Relaxed structures: SnB2VO6

A uniaxial stress strained SnB2VO6 along [0001]. Positive strain is tensile. Indices refer to the conventional cell of the ordered crystal (R-3). The atoms and the rest of the lattice relaxed, so that the only stress is the imposed one.

SnB2VO6 (R-3), spin-polarized, relaxed in HSE06 (VASP):
{"group": "R-3", "cell": {"a": 4.867, "c": 16.009}, "sites": [["B", "6c", 0, 0, 0.2668], ["O", "18f", 0.0243, 0.6, 0.403], ["Sn", "3b", 0, 0, 0.5], ["V", "3a", 0, 0, 0]]}

SnB2VO6 (R-3), -0.8% uniaxial strain along [0001], spin-polarized, relaxed in HSE06 (VASP):
{"group": "R-3", "cell": {"a": 4.875, "c": 15.881}, "sites": [["B", "6c", 0, 0, 0.2664], ["O", "18f", 0.0244, 0.5988, 0.4034], ["Sn", "3b", 0, 0, 0.5], ["V", "3a", 0, 0, 0]]}

SnB2VO6 (R-3), -0.8% uniaxial strain along [0001], spin-polarized, relaxed in PBEsol (Quantum ESPRESSO):
{"group": "R-3", "cell": {"a": 4.865, "c": 15.617}, "sites": [["B", "6c", 0, 0, 0.2644], ["O", "18f", 0.0236, 0.4208, 0.4049], ["Sn", "3b", 0, 0, 0.5], ["V", "3a", 0, 0, 0]]}

SnB2VO6 (R-3), -0.8% uniaxial strain along [0001], spin-polarized, relaxed in r2SCAN (VASP):
{"group": "R-3", "cell": {"a": 4.886, "c": 15.667}, "sites": [["B", "6c", 0, 0, 0.2648], ["O", "18f", 0.0251, 0.6014, 0.4047], ["Sn", "3b", 0, 0, 0.5], ["V", "3a", 0, 0, 0]]}

SnB2VO6 (R-3), -1.6% uniaxial strain along [0001], spin-polarized, relaxed in HSE06 (VASP):
{"group": "R-3", "cell": {"a": 4.883, "c": 15.753}, "sites": [["B", "6c", 0, 0, 0.266], ["O", "18f", 0.0246, 0.4268, 0.4037], ["Sn", "3b", 0, 0, 0.5], ["V", "3a", 0, 0, 0]]}

SnB2VO6 (R-3), -1.6% uniaxial strain along [0001], spin-polarized, relaxed in PBEsol (Quantum ESPRESSO):
{"group": "R-3", "cell": {"a": 4.873, "c": 15.491}, "sites": [["B", "6c", 0, 0, 0.2641], ["O", "18f", 0.0238, 0.6018, 0.4052], ["Sn", "3b", 0, 0, 0.5], ["V", "3a", 0, 0, 0]]}

SnB2VO6 (R-3), -1.6% uniaxial strain along [0001], spin-polarized, relaxed in r2SCAN (VASP):
{"group": "R-3", "cell": {"a": 4.894, "c": 15.54}, "sites": [["B", "6c", 0, 0, 0.2645], ["O", "18f", 0.0253, 0.6005, 0.405], ["Sn", "3b", 0, 0, 0.5], ["V", "3a", 0, 0, 0]]}

SnB2VO6 (R-3), -2.4% uniaxial strain along [0001], spin-polarized, relaxed in HSE06 (VASP):
{"group": "R-3", "cell": {"a": 4.891, "c": 15.625}, "sites": [["B", "6c", 0, 0, 0.2657], ["O", "18f", 0.0247, 0.5967, 0.4041], ["Sn", "3b", 0, 0, 0.5], ["V", "3a", 0, 0, 0]]}

SnB2VO6 (R-3), -2.4% uniaxial strain along [0001], spin-polarized, relaxed in PBEsol (Quantum ESPRESSO):
{"group": "R-3", "cell": {"a": 4.882, "c": 15.365}, "sites": [["B", "6c", 0, 0, 0.2638], ["O", "18f", 0.024, 0.4232, 0.4055], ["Sn", "3b", 0, 0, 0.5], ["V", "3a", 0, 0, 0]]}

SnB2VO6 (R-3), -2.4% uniaxial strain along [0001], spin-polarized, relaxed in r2SCAN (VASP):
{"group": "R-3", "cell": {"a": 4.903, "c": 15.414}, "sites": [["B", "6c", 0, 0, 0.2641], ["O", "18f", 0.0255, 0.5996, 0.4053], ["Sn", "3b", 0, 0, 0.5], ["V", "3a", 0, 0, 0]]}

SnB2VO6 (R-3), -2.4% uniaxial strain along [0001], other dimensions held, spin-polarized, relaxed in HSE06 (VASP):
{"group": "R-3", "cell": {"a": 4.867, "c": 15.625}, "sites": [["B", "6c", 0, 0, 0.2655], ["O", "18f", 0.0243, 0.4258, 0.4042], ["Sn", "3b", 0, 0, 0.5], ["V", "3a", 0, 0, 0]]}

SnB2VO6 (R-3), -2.4% uniaxial strain along [0001], other dimensions held, spin-polarized, relaxed in PBEsol (Quantum ESPRESSO):
{"group": "R-3", "cell": {"a": 4.856, "c": 15.365}, "sites": [["B", "6c", 0, 0, 0.2635], ["O", "18f", 0.0235, 0.6028, 0.4057], ["Sn", "3b", 0, 0, 0.5], ["V", "3a", 0, 0, 0]]}

SnB2VO6 (R-3), -2.4% uniaxial strain along [0001], other dimensions held, spin-polarized, relaxed in r2SCAN (VASP):
{"group": "R-3", "cell": {"a": 4.878, "c": 15.414}, "sites": [["B", "6c", 0, 0, 0.2639], ["O", "18f", 0.0251, 0.6016, 0.4056], ["Sn", "3b", 0, 0, 0.5], ["V", "3a", 0, 0, 0]]}
